Relaxed point defects in BaNiO2 (Cmcm)

Each is one defect in a periodic cell, named by the atoms that it adds and removes. Nearby atoms may have rearranged, and its site needn't be the most stable one. Unless it was free, the lattice is the bulk crystal's, which may come from another functional.

Ni in place of one O atom (Ba12Ni13O23, charge -4, atomic moments summing to 2.2 μB), loosely relaxed in r2SCAN:
48
Lattice="0 0 9.5002 8.5609 4.6269 0 0 9.2539 4.7501" pbc="T T T"
Ni 1.586 0.905 1.194
O 3.129 1.806 1.197
Ba 5.457 3.018 1.167
O 7.25 5.239 1.186
Ni 2.857 4.688 2.394
O 7.13 8.347 3.349
Ba 5.782 6.029 3.481
O 1.633 3.911 3.619
O 4.129 3.898 3.568
O 4.489 8.457 3.58
Ba 8.536 10.664 3.599
Ni 2.9 4.66 4.762
Ni 5.783 9.156 4.79
Ni 8.5 13.738 4.764
O 1.262 0.762 5.932
O 1.649 5.43 5.929
O 4.177 5.383 5.935
O 7.319 5.404 5.938
Ba 3.063 7.794 5.946
O 7.003 10.057 5.947
Ba 5.764 3.186 5.954
Ba 8.525 7.834 5.964
Ni 2.893 4.623 7.113
Ni 5.775 9.153 7.091
Ni 8.496 13.727 7.115
O 1.559 3.836 8.147
O 4.185 3.814 8.213
O 1.251 8.463 8.339
O 4.464 8.456 8.291
Ba 8.534 10.654 8.279
Ba 5.746 6.009 8.411
O 7.115 8.319 8.503
O 7.234 13.003 8.491
Ba 2.912 10.729 8.555
Ni 2.832 4.698 9.475
Ni 0 9.236 9.502
Ni 5.739 9.206 9.479
Ba 0.024 3.226 10.67
Ba 2.852 7.771 10.687
O 4.469 9.98 10.694
O 6.979 10.031 10.676
O 1.527 5.465 10.805
O 4.172 5.47 10.78
Ni 5.753 9.212 11.884
Ni 8.56 13.87 11.875
Ba 2.904 10.727 12.822
O 7.235 13.015 12.889
O 1.249 8.466 13.041

Ni in place of one O atom (Ba12Ni13O23, charge -1, atomic moments summing to 5.1 μB), loosely relaxed in r2SCAN:
48
Lattice="0 0 9.5002 8.5609 4.6269 0 0 9.2539 4.7501" pbc="T T T"
Ba 5.628 3.169 1.193
O 7.344 5.44 1.183
Ni 2.835 4.644 2.373
O 4.094 3.895 3.543
Ba 5.748 6.032 3.507
O 4.411 8.429 3.505
O 6.998 8.436 3.528
O 1.594 3.898 3.567
Ba 8.524 10.691 3.618
Ni 2.852 4.607 4.746
Ni 8.534 4.62 4.73
Ni 5.604 9.241 4.784
Ni 0.074 9.265 4.787
O 1.211 0.774 5.933
Ba 5.76 3.183 5.939
O 1.591 5.347 5.933
O 4.126 5.302 5.93
O 7.289 5.391 5.928
Ba 8.445 7.862 5.94
O 6.88 10.138 5.941
Ni 1.963 10.2 5.927
O 3.879 10.325 5.932
Ba 2.964 7.672 5.984
Ni 2.853 4.604 7.12
Ni 8.53 4.622 7.135
Ni 5.615 9.24 7.102
Ni 0.074 9.262 7.079
O 1.595 3.902 8.301
O 4.095 3.897 8.324
Ba 8.519 10.688 8.272
Ba 5.755 6.028 8.384
O 4.414 8.428 8.375
O 7 8.43 8.358
O 1.267 8.496 8.352
O 7.242 13.039 8.42
Ba 2.887 10.725 8.58
Ni 2.836 4.648 9.493
Ni 5.721 9.199 9.485
Ba 0.017 3.213 10.694
O 1.582 5.388 10.684
O 4.097 5.393 10.684
Ba 2.821 7.766 10.698
O 4.486 9.948 10.689
O 6.955 9.959 10.689
Ni 5.72 9.201 11.898
Ba 2.888 10.723 12.793
O 7.24 13.036 12.945
O 1.26 8.505 13.014

Ni in place of one O atom (Ba12Ni13O23, charge -3, atomic moments summing to 5.2 μB), loosely relaxed in r2SCAN:
48
Lattice="0 0 9.5002 8.5609 4.6269 0 0 9.2539 4.7501" pbc="T T T"
Ni 1.65 0.977 1.215
Ba 5.545 3.055 1.175
O 7.236 5.335 1.188
Ni 2.852 4.652 2.396
O 7.111 8.354 3.355
Ba 5.777 6.023 3.505
O 1.625 3.913 3.611
O 4.115 3.907 3.572
O 4.496 8.448 3.568
Ba 8.53 10.664 3.579
Ni 2.881 4.652 4.767
Ni 5.814 9.089 4.806
Ni 8.537 13.792 4.793
O 1.239 0.739 5.94
Ba 5.746 3.183 5.948
O 1.633 5.407 5.947
O 4.152 5.37 5.944
O 7.309 5.4 5.943
Ba 3.023 7.789 5.92
Ba 8.527 7.835 5.94
O 6.987 10.065 5.953
O 3.301 10.944 5.963
Ni 2.882 4.653 7.124
Ni 5.755 9.146 7.121
Ni 8.523 13.785 7.09
O 4.368 8.388 8.217
O 1.623 3.927 8.283
O 4.113 3.902 8.32
Ba 5.758 6.025 8.345
O 7.145 8.291 8.325
Ba 8.508 10.672 8.288
O 1.24 8.468 8.359
O 7.205 12.998 8.493
Ba 2.922 10.715 8.57
Ni 2.855 4.653 9.497
Ni 5.747 9.213 9.467
Ni 8.533 13.852 9.498
Ba 2.872 7.764 10.647
Ba 8.522 7.848 10.635
O 1.599 5.375 10.694
O 4.113 5.378 10.697
O 4.435 10.019 10.769
O 7.028 10.093 10.761
Ni 5.756 9.228 11.878
Ni 8.541 13.853 11.887
Ba 2.9 10.726 12.85
O 7.218 12.996 12.897
O 1.257 8.47 13.025
